Relaxed point defects in Cu2HgGeTeS3 (Cm)

Each is one defect in a periodic cell, named by the atoms that it adds and removes. Nearby atoms may have rearranged, and its site needn't be the most stable one. Unless it was free, the lattice is the bulk crystal's, which may come from another functional.

Ti in place of one Cu atom (Cu11Ge6Hg6S18Te6Ti, charge -1), loosely relaxed in r2SCAN:
48
Lattice="3.8908 -8.0132 -5.4373 4.1637 -8.0132 5.4288 -8.0545 -8.0132 0.0085" pbc="T T T"
S -2.064 -13.196 -4.603
S 1.559 -9.941 -4.176
Ti -3.894 -14.619 -3.969
Ge -2.131 -11.665 -2.986
Hg -1.648 -15.7 -2.915
Hg 2.015 -12.177 -2.803
Ge 1.408 -8.128 -2.782
S -3.939 -11.954 -1.588
Te 3.639 -8.039 -1.58
Te 4.206 -16.061 -1.546
S 4.155 -12.157 -1.475
S 0.399 -16.137 -1.424
Te -0.256 -12.035 -1.261
Te -4.777 -8.039 -1.334
S -0.281 -8.044 -1.334
Te -0.239 -20.404 -1.189
Te -0.273 -3.887 -1.235
Cu 3.942 -18.22 -0.189
Cu 0.097 -18.037 -0.199
Cu -4.061 -13.818 -0.237
Cu 4.03 -10.263 -0.177
Cu -3.932 -5.86 -0.151
Cu 4.083 -13.955 -0.057
Cu 0.137 -14.33 -0.05
Cu -4.125 -10.23 0.002
Cu -0.033 -9.841 0.046
Cu 0.037 -6.176 -0.045
Cu -0.133 -2.018 0.606
S -1.987 -17.798 0.789
S -2.002 -14.219 0.821
S 2.042 -10.177 1.019
S -2.027 -6.262 1.048
S 2.043 -5.948 1.018
S 2.033 -17.914 1.058
S 2.075 -13.796 1.052
S -2.095 -9.899 1.109
S -6.029 -10.415 1.287
S 5.844 -14.23 1.423
Ge -2.526 -16.005 2.166
Ge 1.979 -11.956 2.401
Ge -1.878 -8.074 2.446
Hg -2.025 -12.195 2.506
Ge 2.025 -4.222 2.496
Hg -2.004 -19.556 2.604
Hg 2.933 -8.01 2.625
Hg 1.661 -15.828 2.66
S 0.214 -12.049 3.839
S -3.6 -16.001 5.267

Ti in place of one Cu atom (Cu11Ge6Hg6S18Te6Ti, atomic moments summing to 0.8 μB), loosely relaxed in r2SCAN:
48
Lattice="3.8908 -8.0132 -5.4373 4.1637 -8.0132 5.4288 -8.0545 -8.0132 0.0085" pbc="T T T"
S -1.927 -13.668 -4.15
S 1.644 -9.941 -4.207
Hg 1.998 -12.23 -2.875
Ge -2.118 -11.788 -2.901
Ge 1.607 -8.084 -2.914
Hg -1.995 -16.154 -2.823
Te 4.075 -16.052 -1.559
S 0.2 -16.068 -1.523
S 4.124 -12.105 -1.474
S -3.942 -11.958 -1.537
Te -4.677 -8.02 -1.413
S -0.033 -8.048 -1.366
Te 3.723 -7.982 -1.419
Te -0.132 -20.157 -1.303
Te -0.228 -3.983 -1.287
Te -0.173 -11.974 -1.232
Cu 4.003 -18.207 -0.182
Cu 4.011 -10.248 -0.153
Cu -3.994 -5.868 -0.157
Cu 0.132 -17.844 -0.093
Cu 0.091 -14.294 -0.108
Cu 3.929 -13.933 -0.122
Cu -4.076 -13.741 -0.109
Cu -4.066 -10.17 -0.074
Cu 0.056 -6.212 -0.022
Cu 0.013 -9.806 0.075
Cu -0.14 -2.048 0.41
Ti -0.034 -22.119 0.577
S -1.974 -17.812 0.795
S -2.002 -14.204 0.822
S -2.021 -6.266 0.991
S 2.082 -18.09 1.061
S 2.003 -13.873 1.08
S 2.056 -10.22 1.077
S -2.081 -9.86 1.068
S 2.028 -5.891 1.095
S -6.027 -10.343 1.183
S 5.751 -14.162 1.296
Ge -2.543 -16.007 2.172
Hg -1.84 -12.192 2.394
Ge 1.971 -12.033 2.42
Ge -1.97 -8.051 2.42
Ge 1.967 -4.143 2.512
Hg -1.952 -19.577 2.576
Hg 2.856 -8.066 2.606
Hg 1.889 -15.965 2.739
S 0.235 -12.05 3.902
S -3.75 -16.017 5.048

Ti in place of one Cu atom (Cu11Ge6Hg6S18Te6Ti, charge +2, atomic moments summing to 0.8 μB), loosely relaxed in r2SCAN:
48
Lattice="3.8908 -8.0132 -5.4373 4.1637 -8.0132 5.4288 -8.0545 -8.0132 0.0085" pbc="T T T"
S 1.873 -9.853 -4.309
S -2.111 -13.807 -4.23
Hg 1.968 -12.064 -2.874
Ge -2.207 -11.921 -2.884
Ge 1.763 -8.085 -2.891
Hg -2.056 -16.18 -2.806
Te -0.235 -20.012 -1.359
S 0.079 -16.065 -1.434
S -3.932 -12.033 -1.424
S 4.108 -12.044 -1.435
S 0.063 -8.034 -1.412
Te 3.741 -16.038 -1.254
Te -0.241 -12.022 -1.264
Te -4.297 -8.039 -1.277
Te 3.751 -8.003 -1.29
Te -0.254 -4.009 -1.286
Cu 4.045 -10.234 -0.057
Ti 0.026 -22.338 0.002
Cu 4.071 -18.264 -0.013
Cu 0.066 -17.807 0.041
Cu 0.032 -14.258 -0.025
Cu -4.015 -13.807 -0.005
Cu 4.02 -13.806 -0.011
Cu -3.983 -10.248 -0.001
Cu -0.001 -9.81 0.017
Cu 0.005 -6.23 -0.012
Cu -4.013 -5.831 -0.012
Cu -0.013 -1.775 0.015
S -2.01 -17.808 1.044
S 2.057 -18.193 1.103
S -2.003 -14.205 1.063
S 2.011 -13.814 1.102
S -6.016 -10.255 1.089
S 2.037 -10.229 1.071
S -2.022 -9.821 1.126
S -2.016 -6.227 1.1
S 2.016 -5.822 1.08
S 6.003 -14.228 1.161
Ge -2.027 -16.007 2.433
Hg 1.926 -8.047 2.41
Hg -1.801 -12.024 2.489
Ge 1.939 -12.014 2.496
Ge -2.101 -8.013 2.51
Ge 1.876 -4.039 2.473
Hg 2.107 -15.975 2.569
Hg -1.897 -19.814 2.658
S -3.842 -16.12 3.907
S 0.241 -12.045 4.015

Mo in place of one Cu atom (Cu11Ge6Hg6MoS18Te6, charge +3), loosely relaxed in r2SCAN:
48
Lattice="3.8908 -8.0132 -5.4373 4.1637 -8.0132 5.4288 -8.0545 -8.0132 0.0085" pbc="T T T"
S -2.201 -13.859 -4.252
S 1.876 -9.86 -4.297
Hg 1.961 -12.063 -2.853
Ge -2.215 -11.929 -2.892
Ge 1.758 -8.087 -2.884
Hg -2.059 -16.215 -2.777
S 0.077 -16.063 -1.419
S -3.928 -12.028 -1.42
S 4.109 -12.043 -1.429
S 0.059 -8.032 -1.39
Te -0.184 -20.012 -1.35
Te -0.245 -12.029 -1.251
Te -4.304 -8.037 -1.28
Te 3.752 -7.995 -1.285
Te -0.228 -3.995 -1.29
Te 3.756 -16.046 -1.237
Cu 4.034 -10.233 -0.07
Mo 0.002 -22.213 -0.031
Cu 4.082 -18.264 0.016
Cu 0.051 -14.257 0.005
Cu -4.031 -13.805 -0.011
Cu 4.033 -13.811 -0.021
Cu -3.989 -10.235 -0.012
Cu -0.017 -6.222 0.006
Cu -4.048 -5.838 -0.022
Cu -0.014 -1.774 0.022
Cu 0.06 -17.782 0.07
Cu -0.001 -9.815 0.052
S -2.024 -17.818 1.029
S 2.056 -18.189 1.112
S -2.01 -14.194 1.055
S 6.075 -14.2 1.096
S 2.041 -13.812 1.118
S -6.018 -10.247 1.081
S 2.049 -10.221 1.089
S -2.038 -9.809 1.138
S -2.048 -6.211 1.117
S 2.009 -5.823 1.091
Ge -2.055 -16.006 2.437
Hg -1.718 -12.029 2.426
Hg 1.922 -8.044 2.417
Ge 1.954 -12.01 2.514
Ge -2.099 -7.999 2.526
Ge 1.865 -4.03 2.468
Hg 2.105 -15.974 2.6
Hg -1.878 -19.797 2.653
S -3.863 -16.013 4.04
S 0.249 -12.03 4.031

Mo in place of one Cu atom (Cu11Ge6Hg6MoS18Te6, charge +1, atomic moments summing to 1.6 μB), loosely relaxed in r2SCAN:
48
Lattice="3.8908 -8.0132 -5.4373 4.1637 -8.0132 5.4288 -8.0545 -8.0132 0.0085" pbc="T T T"
S -2.071 -13.843 -4.357
S 1.856 -9.851 -4.289
Hg -2.05 -16.077 -2.871
Ge -2.187 -11.971 -2.937
Ge 1.719 -8.067 -2.881
Hg 1.968 -12.06 -2.847
S 4.117 -12.044 -1.452
S 0.073 -16.059 -1.443
S -3.904 -12.041 -1.436
S 0.035 -8.039 -1.374
Te -0.188 -20.065 -1.278
Te 3.771 -16.042 -1.264
Te -0.24 -12.009 -1.254
Te -4.298 -8.017 -1.274
Te 3.767 -8.012 -1.319
Te -0.229 -3.988 -1.269
Cu 4.064 -10.247 -0.066
Cu 4.063 -18.266 0.005
Cu 0.062 -17.813 0.015
Cu 0.016 -14.256 -0.035
Cu -4.007 -13.815 -0.015
Cu 3.944 -13.807 -0.045
Cu -4.003 -10.236 -0.032
Cu 0.024 -6.227 0.01
Cu -3.948 -5.794 -0.041
Cu -0.014 -1.761 0.042
Mo -0.06 -22.255 0.142
Cu 0.017 -9.805 0.063
S -1.996 -17.843 1.022
S 2.045 -18.187 1.101
S -2.001 -14.22 1.065
S 1.978 -13.804 1.116
S -6.014 -10.249 1.106
S 2.061 -10.206 1.09
S -2.033 -9.811 1.125
S -1.987 -6.208 1.118
S 2.03 -5.828 1.087
S 5.875 -14.215 1.166
Ge -2.11 -16.034 2.464
Hg -1.839 -12.045 2.477
Ge 1.948 -12 2.503
Ge -2.09 -8.009 2.511
Hg 2.033 -8.024 2.497
Ge 1.928 -4.043 2.487
Hg -1.864 -19.83 2.634
Hg 2.086 -15.984 2.579
S 0.237 -12.017 3.997
S -3.862 -15.974 4.098

Mo in place of one Cu atom (Cu11Ge6Hg6MoS18Te6, charge -1, atomic moments summing to 1.6 μB), loosely relaxed in r2SCAN:
48
Lattice="3.8908 -8.0132 -5.4373 4.1637 -8.0132 5.4288 -8.0545 -8.0132 0.0085" pbc="T T T"
S -1.955 -13.731 -4.194
S 1.696 -9.904 -4.221
Ge -2.121 -11.846 -2.918
Ge 1.607 -8.053 -2.89
Hg -2.026 -16.083 -2.787
Hg 1.999 -12.16 -2.85
Te 4.027 -16.061 -1.56
S 0.169 -16.064 -1.492
S 4.127 -12.091 -1.463
S -3.927 -11.971 -1.518
Te -4.566 -8.023 -1.419
Te 3.702 -7.975 -1.375
S -0.001 -8.01 -1.294
Te -0.213 -3.91 -1.3
Te -0.105 -20.143 -1.248
Te -0.197 -11.98 -1.223
Cu 4.022 -18.217 -0.161
Cu 0.123 -17.829 -0.057
Cu 0.07 -14.293 -0.078
Cu 3.884 -13.947 -0.147
Cu -4.05 -13.738 -0.072
Cu -4.078 -10.166 -0.077
Cu 4.023 -10.245 -0.132
Cu -3.998 -5.87 -0.133
Cu 0.009 -6.134 0.002
Cu -0.009 -9.806 0.087
Cu -0.098 -1.896 0.372
Mo -0.068 -22.061 0.548
S -1.979 -17.823 0.842
S -2.004 -14.214 0.896
S 2.024 -10.295 1.036
S -2.031 -6.227 1.046
S 2.092 -18.118 1.068
S 2.001 -13.901 1.106
S -2.094 -9.853 1.095
S 2.006 -5.804 1.068
S 5.748 -14.156 1.218
S -6.013 -10.275 1.199
Ge -2.577 -16.029 2.291
Hg -1.844 -12.177 2.42
Ge 1.971 -12.046 2.432
Ge -2.009 -8.039 2.446
Hg -1.905 -19.695 2.522
Hg 2.772 -8.076 2.545
Ge 1.982 -4.101 2.521
Hg 1.99 -16 2.76
S 0.249 -12.056 3.93
S -3.7 -15.905 4.896

Mo in place of one Cu atom (Cu11Ge6Hg6MoS18Te6, charge -3, atomic moments summing to 1.7 μB), loosely relaxed in r2SCAN:
48
Lattice="3.8908 -8.0132 -5.4373 4.1637 -8.0132 5.4288 -8.0545 -8.0132 0.0085" pbc="T T T"
S 1.755 -10.294 -4.29
S -1.948 -13.709 -4.169
Ge 1.415 -8.137 -3.227
Hg 1.989 -12.332 -2.886
Ge -2.079 -11.834 -2.884
Hg -2.095 -16.1 -2.623
Hg -2.011 -8.005 -2.444
Te 4.006 -16.06 -1.466
S 0.173 -16.045 -1.486
S 4.123 -12.036 -1.502
S -3.875 -11.922 -1.462
Te -4.534 -8.031 -1.47
Te 3.51 -7.958 -1.501
Te -0.107 -3.864 -1.367
Te -0.068 -20.068 -1.316
Te -0.162 -11.999 -1.194
S 0.141 -8.032 -1.17
Cu 4.028 -18.279 -0.154
Cu 3.861 -13.857 -0.164
Cu 3.973 -10.17 -0.18
Cu -4.113 -13.778 -0.141
Cu -4.029 -5.912 -0.133
Cu 0.133 -17.793 -0.003
Cu 0.059 -14.307 0.001
Cu -4.086 -10.108 -0.043
Cu 0.02 -6.067 -0.028
Cu -0.024 -9.835 0.156
Cu -0.076 -1.83 0.341
Mo -0.103 -21.909 0.58
S -2.026 -17.727 0.784
S -2.075 -14.273 0.877
S 2.016 -10.356 1.032
S -2.024 -6.344 1.021
S 2.112 -18.094 1.108
S 2.009 -13.959 1.145
S 2 -5.767 1.068
S 5.728 -13.805 1.169
S -6.005 -10.244 1.206
S -2.108 -9.91 1.159
Ge -2.646 -16.054 2.342
Hg -1.754 -19.641 2.412
Hg -1.766 -12.28 2.362
Ge 2.027 -12.087 2.44
Ge -1.988 -8.087 2.475
Ge 1.972 -4.072 2.5
Hg 2.726 -8.11 2.563
S 0.272 -12.1 3.912
S -3.787 -15.803 4.956

Mo in place of one Cu atom (Cu11Ge6Hg6MoS18Te6, charge -2, atomic moments summing to 2.5 μB), loosely relaxed in r2SCAN:
48
Lattice="3.8908 -8.0132 -5.4373 4.1637 -8.0132 5.4288 -8.0545 -8.0132 0.0085" pbc="T T T"
S 1.687 -10.161 -4.299
S -2.014 -13.614 -4.137
Ge 1.513 -8.288 -3.005
Hg 2.001 -12.334 -2.898
Ge -2.114 -11.777 -2.814
Hg -2.002 -16.078 -2.722
Hg -2.295 -7.967 -2.497
Te 4.086 -16.073 -1.557
S 0.256 -15.992 -1.563
Te 3.612 -7.969 -1.492
Te 0.035 -3.85 -1.48
S 4.132 -12.113 -1.443
S -3.87 -11.873 -1.404
Te -4.782 -7.978 -1.371
S -0.007 -8.045 -1.297
Te -0.107 -20.091 -1.194
Te -0.118 -11.968 -1.213
Cu 3.972 -18.249 -0.168
Cu 3.818 -13.976 -0.164
Cu 3.954 -10.232 -0.18
Cu 0.169 -17.732 -0.054
Cu -4.132 -13.73 -0.125
Cu 0.103 -6.047 -0.098
Cu -4.06 -5.815 -0.068
Cu 0.083 -14.275 -0.036
Cu -4.103 -10.108 0.014
Cu 0.014 -9.816 0.15
Cu -0.104 -1.926 0.264
S -2.027 -17.551 0.62
Mo -0.219 -21.913 0.786
S -2.034 -14.206 0.814
S -1.992 -6.282 0.92
S 2.08 -18.054 1.139
S 2.057 -10.203 1.123
S -2.094 -9.908 1.109
S 2.04 -5.902 1.135
S 1.964 -13.896 1.165
S 5.534 -14.365 1.293
S -6.047 -10.317 1.25
Hg -1.603 -19.783 1.991
Ge -2.565 -15.993 2.149
Ge -1.921 -8.065 2.366
Hg -1.874 -12.312 2.472
Ge 2.066 -12.027 2.467
Ge 2.001 -4.149 2.546
Hg 2.898 -8.087 2.794
S 0.277 -12.058 3.9
S -3.71 -15.839 5.12

Mo in place of one Cu atom (Cu11Ge6Hg6MoS18Te6, atomic moments summing to 0.8 μB), loosely relaxed in r2SCAN:
48
Lattice="3.8908 -8.0132 -5.4373 4.1637 -8.0132 5.4288 -8.0545 -8.0132 0.0085" pbc="T T T"
S 1.68 -9.924 -4.179
S -2.034 -13.751 -4.131
Ge -2.144 -11.841 -2.879
Ge 1.616 -8.059 -2.875
Hg 2.014 -12.197 -2.838
Hg -1.986 -16.136 -2.732
S 0.214 -16.083 -1.469
Te 4.04 -16.065 -1.5
S -3.94 -11.967 -1.485
S 4.135 -12.115 -1.448
Te -4.653 -8.023 -1.412
Te 3.718 -7.997 -1.368
Te -0.08 -20.152 -1.303
S -0.032 -8.032 -1.326
Te -0.21 -3.965 -1.264
Te -0.183 -11.99 -1.227
Cu 4.015 -18.231 -0.113
Cu 0.155 -17.873 -0.06
Cu 0.112 -14.292 -0.079
Cu 3.941 -13.935 -0.077
Cu -4.054 -13.765 -0.081
Cu 4.012 -10.259 -0.14
Cu -4.057 -10.156 -0.06
Cu -4.055 -5.886 -0.089
Cu 0.018 -6.202 0.029
Cu 0.015 -9.815 0.081
Mo -0.083 -22.108 0.439
Cu -0.1 -1.998 0.438
S -1.961 -17.822 0.802
S -1.979 -14.205 0.851
S -2.058 -6.253 1.045
S 2.084 -18.124 1.107
S 2.024 -13.874 1.129
S 2.049 -10.24 1.087
S -2.076 -9.849 1.098
S 2.018 -5.862 1.094
S -6.004 -10.299 1.21
S 5.825 -14.118 1.28
Ge -2.564 -16.016 2.19
Hg -1.784 -12.181 2.387
Ge 1.974 -12.029 2.47
Ge -1.978 -8.046 2.457
Ge 1.974 -4.121 2.526
Hg -1.916 -19.534 2.615
Hg 2.751 -8.053 2.556
Hg 1.911 -15.984 2.775
S 0.242 -12.063 3.962
S -3.845 -16.014 4.918

Mo in place of one Cu atom (Cu11Ge6Hg6MoS18Te6, charge +2, atomic moments summing to 0.9 μB), loosely relaxed in r2SCAN:
48
Lattice="3.8908 -8.0132 -5.4373 4.1637 -8.0132 5.4288 -8.0545 -8.0132 0.0085" pbc="T T T"
S -2.164 -13.869 -4.254
S 1.869 -9.863 -4.304
Hg 1.971 -12.073 -2.862
Ge -2.205 -11.949 -2.907
Ge 1.757 -8.073 -2.907
Hg -2.047 -16.197 -2.786
S 0.086 -16.058 -1.424
S -3.923 -12.034 -1.432
S 4.116 -12.047 -1.449
S 0.053 -8.03 -1.415
Te -0.185 -20.005 -1.314
Te 3.768 -16.051 -1.252
Te -0.235 -12.017 -1.262
Te -4.302 -8.039 -1.282
Te 3.754 -8.009 -1.291
Te -0.236 -4.004 -1.28
Cu 4.043 -10.245 -0.062
Mo 0.01 -22.245 -0.019
Cu 4.078 -18.282 -0.007
Cu 0.046 -14.248 -0.021
Cu -4.022 -13.809 -0.011
Cu 4.026 -13.813 -0.035
Cu -3.993 -10.246 -0.013
Cu 0.002 -9.8 0.025
Cu -0.02 -6.235 -0.002
Cu -4.049 -5.838 -0.022
Cu -0.016 -1.778 0.027
Cu 0.06 -17.785 0.063
S -2.019 -17.809 1.04
S -2.001 -14.199 1.05
S 2.056 -18.204 1.102
S 6.046 -14.212 1.082
S 2.03 -13.815 1.105
S -6.02 -10.257 1.09
S 2.038 -10.229 1.075
S -2.032 -9.813 1.124
S -2.046 -6.222 1.105
S 2.006 -5.832 1.081
Ge -2.075 -15.999 2.437
Hg 1.95 -8.051 2.43
Hg -1.79 -12.033 2.46
Ge 1.944 -12.017 2.501
Ge -2.093 -8.011 2.516
Ge 1.906 -4.046 2.474
Hg -1.878 -19.819 2.642
Hg 2.089 -15.984 2.576
S -3.862 -16.049 4.015
S 0.235 -12.049 4.008

Co in place of one Cu atom (CoCu11Ge6Hg6S18Te6, charge +2, atomic moments summing to 1.9 μB), loosely relaxed in r2SCAN:
48
Lattice="3.8908 -8.0132 -5.4373 4.1637 -8.0132 5.4288 -8.0545 -8.0132 0.0085" pbc="T T T"
S -2.166 -13.831 -4.293
S 1.877 -9.824 -4.306
Ge -2.241 -11.986 -2.913
Hg 1.963 -12.034 -2.873
Ge 1.802 -8.02 -2.921
Hg -2.051 -16.078 -2.843
S 0.077 -16.049 -1.429
S -3.956 -12.044 -1.422
S 4.105 -12.041 -1.44
S 0.079 -8.023 -1.446
Te -0.232 -19.991 -1.283
Te 3.781 -16.035 -1.256
Te -0.244 -12.027 -1.273
Te -4.266 -8.031 -1.266
Te 3.789 -8.021 -1.272
Te -0.249 -4.007 -1.265
Co 0.014 -22.233 -0.029
Cu 4.054 -18.279 -0.009
Cu 0.025 -17.791 0.049
Cu 0.033 -14.258 -0.014
Cu -4.012 -13.814 0.012
Cu 4.061 -13.805 -0.006
Cu -4.001 -10.262 0.003
Cu 4.05 -10.26 -0.02
Cu 0.021 -9.8 -0.013
Cu 0.008 -6.248 -0.006
Cu -4.031 -5.815 -0.009
Cu -0.008 -1.782 0.001
S 2.031 -18.221 1.104
S -2.025 -17.801 1.124
S -1.997 -14.203 1.096
S 6.063 -14.209 1.101
S 2.024 -13.805 1.107
S -6.031 -10.23 1.104
S 2.026 -10.214 1.09
S -2.01 -9.806 1.112
S -2.019 -6.213 1.103
S 2.009 -5.824 1.115
Ge -2.088 -15.989 2.506
Hg 2.101 -15.994 2.546
Hg -1.892 -11.999 2.526
Ge 1.927 -12.008 2.504
Ge -2.096 -8.002 2.512
Hg 2.046 -8.038 2.524
Ge 1.916 -4.014 2.49
Hg -1.927 -19.962 2.596
S -3.828 -16.033 4.019
S 0.211 -12.043 4.002

Co in place of one Cu atom (CoCu11Ge6Hg6S18Te6, charge +4, atomic moments summing to 3.6 μB), loosely relaxed in r2SCAN:
48
Lattice="3.8908 -8.0132 -5.4373 4.1637 -8.0132 5.4288 -8.0545 -8.0132 0.0085" pbc="T T T"
S -2.163 -13.844 -4.297
S 1.885 -9.829 -4.301
Hg -2.058 -16.079 -2.866
Ge -2.238 -12.001 -2.926
Hg 1.951 -12.03 -2.877
Ge 1.806 -8.024 -2.92
S 0.068 -16.047 -1.436
S -3.963 -12.041 -1.436
S 4.098 -12.03 -1.446
S 0.084 -8.029 -1.439
Te -0.234 -19.986 -1.281
Te 3.786 -16.04 -1.254
Te -0.243 -12.033 -1.258
Te -4.26 -8.031 -1.256
Te 3.807 -8.008 -1.264
Te -0.232 -4.013 -1.257
Co 0.002 -22.231 -0.033
Cu 4.062 -18.289 -0.005
Cu 0.022 -17.775 0.044
Cu 0.032 -14.262 -0.013
Cu -4.022 -13.783 0.018
Cu 4.041 -13.787 -0.016
Cu -3.987 -10.274 -0.009
Cu 4.049 -10.249 -0.023
Cu 0.024 -9.794 0.003
Cu 0.016 -6.254 -0.009
Cu -4.017 -5.806 -0.011
Cu 0.004 -1.785 0.007
S 2.029 -18.223 1.106
S -2.022 -17.806 1.121
S -1.997 -14.201 1.103
S 6.058 -14.214 1.104
S 2.024 -13.818 1.113
S -6.026 -10.225 1.096
S 2.031 -10.214 1.099
S -2.01 -9.806 1.112
S -2.011 -6.206 1.107
S 2.007 -5.826 1.12
Ge -2.1 -15.999 2.511
Hg 2.102 -16.008 2.544
Hg -1.905 -12.005 2.532
Ge 1.928 -12.014 2.507
Ge -2.096 -7.999 2.513
Hg 2.049 -8.032 2.535
Ge 1.917 -4.001 2.49
Hg -1.946 -19.973 2.566
S -3.832 -16.036 4.021
S 0.204 -12.042 3.997

Co in place of one Cu atom (CoCu11Ge6Hg6S18Te6, atomic moments summing to 1.9 μB), loosely relaxed in r2SCAN:
48
Lattice="3.8908 -8.0132 -5.4373 4.1637 -8.0132 5.4288 -8.0545 -8.0132 0.0085" pbc="T T T"
S -2.15 -13.812 -4.383
S 1.872 -9.817 -4.315
Hg -2.057 -15.989 -2.896
Ge -2.233 -12.005 -2.945
Hg 1.974 -12.009 -2.857
Ge 1.779 -8.018 -2.92
S 0.078 -16.067 -1.452
S -3.933 -12.053 -1.424
S 4.112 -12.041 -1.444
S 0.077 -8.021 -1.42
Te -0.268 -20.076 -1.261
Te 3.762 -16.041 -1.289
Te -0.273 -12.043 -1.288
Te -4.28 -8.034 -1.281
Te 3.767 -8.026 -1.29
Te -0.257 -3.982 -1.282
Cu 4.054 -18.271 -0.014
Cu 0.009 -17.839 -0.002
Cu 0.026 -14.275 -0.024
Cu -4.007 -13.824 0.024
Cu 4.01 -13.815 -0.018
Cu -3.997 -10.253 -0.007
Cu 4.057 -10.256 -0.02
Cu 0.026 -9.812 0
Cu 0.031 -6.216 -0.007
Cu -3.997 -5.799 -0.016
Cu 0.012 -1.754 0.014
Co -0.027 -22.266 0.122
S 2.025 -18.217 1.089
S -2.023 -17.827 1.104
S -1.99 -14.218 1.102
S 5.995 -14.214 1.113
S 2.001 -13.814 1.109
S -6.012 -10.231 1.121
S 2.031 -10.202 1.095
S -2.006 -9.809 1.105
S -1.999 -6.201 1.102
S 2.015 -5.822 1.116
Ge -2.098 -16.012 2.508
Ge 1.932 -12.004 2.492
Ge -2.092 -8.004 2.495
Ge 1.941 -4.017 2.504
Hg -1.906 -19.974 2.6
Hg 2.11 -16.015 2.562
Hg -1.948 -11.991 2.559
Hg 2.145 -8.018 2.601
S 0.221 -12.032 3.982
S -3.785 -15.964 4.076

Co in place of one Cu atom (CoCu11Ge6Hg6S18Te6, charge -2), loosely relaxed in r2SCAN:
48
Lattice="3.8908 -8.0132 -5.4373 4.1637 -8.0132 5.4288 -8.0545 -8.0132 0.0085" pbc="T T T"
S -2.261 -13.849 -4.427
S 1.835 -9.806 -4.338
Ge -2.25 -12.044 -2.953
Ge 1.673 -7.896 -2.976
Hg -2.138 -15.925 -2.864
Hg 1.974 -11.892 -2.834
S 0.054 -16.061 -1.427
S -3.967 -12.017 -1.428
S 4.128 -12.048 -1.44
Te -0.185 -20.117 -1.271
Te 3.773 -16.028 -1.329
Te -0.269 -12.047 -1.259
S 0.026 -8.05 -1.285
Te -4.313 -7.982 -1.303
Te 3.677 -8.024 -1.287
Te -0.255 -3.976 -1.261
Co 0.095 -22.203 -0.099
Cu 4.019 -18.248 -0.032
Cu -0.011 -17.872 -0.013
Cu 0.082 -14.286 0.013
Cu -4.026 -13.808 -0.01
Cu 4.125 -13.84 0.014
Cu 4.045 -10.253 -0.027
Cu -4.084 -10.212 -0.033
Cu -0.025 -6.203 0.043
Cu -0.039 -1.698 -0.013
Cu -0.023 -9.855 0.087
Cu -4.057 -5.78 0.05
S 6.266 -14.148 0.887
S 2.008 -18.199 1.106
S -2.022 -17.9 1.096
S -1.995 -14.264 1.066
S 2.07 -13.863 1.131
S 2.013 -10.278 1.1
S -6.089 -10.123 1.1
S -2.095 -9.776 1.108
S 1.992 -5.762 1.105
S -2.055 -6.158 1.16
Ge -2.145 -16.059 2.483
Hg 6.091 -12.162 2.481
Ge 1.938 -12.052 2.521
Hg -1.9 -12.027 2.478
Ge -2.132 -7.985 2.512
Hg 2.179 -8.013 2.514
Ge 1.96 -3.944 2.487
Hg 2.134 -16.059 2.632
S 0.211 -12.05 4.001
S -3.831 -15.904 4.051

Co in place of one Cu atom (CoCu11Ge6Hg6S18Te6, charge -1, atomic moments summing to 1.2 μB), relaxed in r2SCAN:
48
Lattice="3.8908 -8.0132 -5.4373 4.1637 -8.0132 5.4288 -8.0545 -8.0132 0.0085" pbc="T T T"
S -2.156 -13.801 -4.379
S 1.843 -9.819 -4.339
Hg -2.079 -15.967 -2.913
Ge -2.235 -12.006 -2.946
Hg 1.979 -11.993 -2.897
Ge 1.765 -8.015 -2.923
S 0.071 -16.045 -1.452
S -3.955 -12.037 -1.443
S 4.108 -12.036 -1.432
S 0.079 -8.032 -1.386
Te -0.234 -20.092 -1.254
Te 3.769 -16.032 -1.304
Te -0.262 -12.021 -1.283
Te -4.278 -8.01 -1.288
Te 3.762 -8.011 -1.282
Te -0.246 -3.979 -1.279
Cu 4.031 -18.259 -0.034
Cu -0.011 -17.834 -0.021
Cu 0.01 -14.262 -0.021
Cu -4.031 -13.8 0.005
Cu 3.981 -13.823 -0.028
Cu -4.056 -10.24 -0.034
Cu 4.037 -10.243 -0.022
Cu 0.004 -9.818 0.037
Cu 0.012 -6.209 -0.004
Cu -4.005 -5.789 -0.009
Cu -0.018 -1.739 0.001
Co -0.05 -22.255 0.115
S 2.004 -18.215 1.082
S -2.031 -17.82 1.09
S -2.02 -14.224 1.092
S 5.969 -14.214 1.094
S 1.983 -13.823 1.104
S -6.053 -10.206 1.118
S 2.013 -10.213 1.11
S -2.053 -9.815 1.089
S -2.017 -6.194 1.099
S 1.997 -5.798 1.114
Hg -1.923 -20.007 2.513
Ge -2.1 -16.017 2.498
Hg 2.141 -16.028 2.549
Hg -1.934 -12.007 2.506
Ge 1.931 -12.017 2.504
Ge -2.104 -8.005 2.481
Ge 1.942 -3.993 2.509
Hg 2.154 -8 2.551
S 0.203 -12.038 3.985
S -3.789 -15.958 4.056
